Computed properties of TlLiHgTe2 (I-4m2)

TlLiHgTe2 was modelled from CsLiHgTe2 (I-4m2; itself a constructed crystal) by replacing Cs by Tl.

Method
The geometry is from PBEsol (GPAW, 550 eV cutoff) under symmetry constraints. Values from the hybrid HSE06 (our DFT code) and the machine-learned potential PET-MAD-S 1.6 follow a separate relaxation.

Computing times, on virtual CPUs of a shared AMD EPYC server
Method | k-points | One run
PBEsol (GPAW) | 5×5×5 | not given
r2SCAN (our DFT code) | 5×5×5 | 13 s on 1 CPU
MS0 (VASP) | 5×5×5 | not given
LC-ωPBE (our DFT code) | 4×4×4 | 2.4 min on 1 CPU
HSE06 (our DFT code) | 4×4×4 | 86 s on 1 CPU
PET-MAD-S 1.6 | n/a | under 1 s on 1 CPU
One run is the wall time to compute the 5-atom cell from scratch, at fixed geometry with those k-points, plus any analysis of its bands, orbitals and charges, which differs between methods. Semilocal runs correct the energies, forces and stresses of LC-ωPBE (our DFT code) and HSE06 (our DFT code) for a coarse k-mesh, and a single run's time leaves them out.

Spin-orbit coupling is left out of the properties listed below, though the crystal holds Hg, Te and Tl. The HSE06 k-mesh is coarse, which can put its gap about 0.05 eV off.

Structure
data_TlLiHgTe2
_symmetry_space_group_name_H-M 'I-4m2'
_symmetry_Int_Tables_number 119
_cell_length_a 4.407
_cell_length_b 4.407
_cell_length_c 14.67
_cell_angle_alpha 90
_cell_angle_beta 90
_cell_angle_gamma 90
loop_
_atom_site_label
_atom_site_fract_x
_atom_site_fract_y
_atom_site_fract_z
Li1 0 0.5 0.25
Te1 0 0 0.3738
Tl1 0 0 0
Hg1 0.5 0 0.25

Tl has 8 Te at 3.62 Å.

Properties
Property | Method and value
Band gap (eV) | PBEsol gives 0.56, HSE06 gives 1.32
Formation energy (eV/atom) | PBEsol gives −0.416, HSE06 gives −0.544, PET-MAD-S 1.6 gives −0.530
Volume per atom (Å³) | PBEsol gives 28.50, HSE06 gives 30.38, PET-MAD-S 1.6 gives 30.32
Bulk modulus (GPa) | PBEsol gives 29
Harmonic-mean electron mass (m_e) | PBEsol gives 0.443
Harmonic-mean hole mass (m_e) | PBEsol gives 0.27, HSE06 gives 0.34

In PBEsol the gap is indirect; the valence edge is mainly Te p; the conduction edge is mainly Hg s and Tl p. LC-ωPBE typically makes a semiconductor's gap 4.5 eV too wide. The hybrid LC-ωPBE in our DFT code disagrees on the band gap, giving 5.22 eV.

Stability
At 0 K, PBEsol finds no imaginary vibration at the zone centre, though PBEsol in our DFT code finds a vibration that is very soft or unstable.